Relaxed structures: SrCuBiS3

In SrCuBiS3, every Bi atom was replaced by Y or In. Each began in the structure of SrCuBiS3, and the atoms and the lattice relaxed within its symmetry.

SrCuBiS3 (Cmcm), relaxed in HSE06:
{"group": "Cmcm", "cell": {"a": 3.998, "b": 13.043, "c": 10.457}, "sites": [["Bi", "4a", 0, 0, 0], ["Cu", "4c", 0, 0.4706, 0.25], ["S", "4c", 0, 0.0778, 0.25], ["S", "8f", 0, 0.3596, 0.0706], ["Sr", "4c", 0, 0.2503, 0.75]]}

SrCuYS3 (Cmcm), relaxed in PBEsol:
{"group": "Cmcm", "cell": {"a": 3.883, "b": 12.815, "c": 10.09}, "sites": [["Cu", "4c", 0, 0.4725, 0.25], ["S", "4c", 0, 0.0758, 0.25], ["S", "8f", 0, 0.3621, 0.0696], ["Sr", "4c", 0, 0.2516, 0.75], ["Y", "4a", 0, 0, 0]]}

SrCuYS3 (Cmcm), held on the lattice of SrCuBiS3, relaxed in HSE06:
{"group": "Cmcm", "cell": {"a": 3.998, "b": 13.045, "c": 10.457}, "sites": [["Cu", "4c", 0, 0.4756, 0.25], ["S", "4c", 0, 0.0779, 0.25], ["S", "8f", 0, 0.3669, 0.0714], ["Sr", "4c", 0, 0.2484, 0.75], ["Y", "4a", 0, 0, 0]]}

SrCuYS3 (Cmcm), held on the lattice of SrCuBiS3, relaxed in PBEsol:
{"group": "Cmcm", "cell": {"a": 3.947, "b": 12.789, "c": 10.401}, "sites": [["Cu", "4c", 0, 0.4745, 0.25], ["S", "4c", 0, 0.076, 0.25], ["S", "8f", 0, 0.3647, 0.0729], ["Sr", "4c", 0, 0.2492, 0.75], ["Y", "4a", 0, 0, 0]]}

SrCuYS3 (Cmcm), held on the lattice of SrCuBiS3, relaxed in r2SCAN:
{"group": "Cmcm", "cell": {"a": 3.994, "b": 13.013, "c": 10.488}, "sites": [["Cu", "4c", 0, 0.4742, 0.25], ["S", "4c", 0, 0.0759, 0.25], ["S", "8f", 0, 0.3662, 0.0728], ["Sr", "4c", 0, 0.2495, 0.75], ["Y", "4a", 0, 0, 0]]}
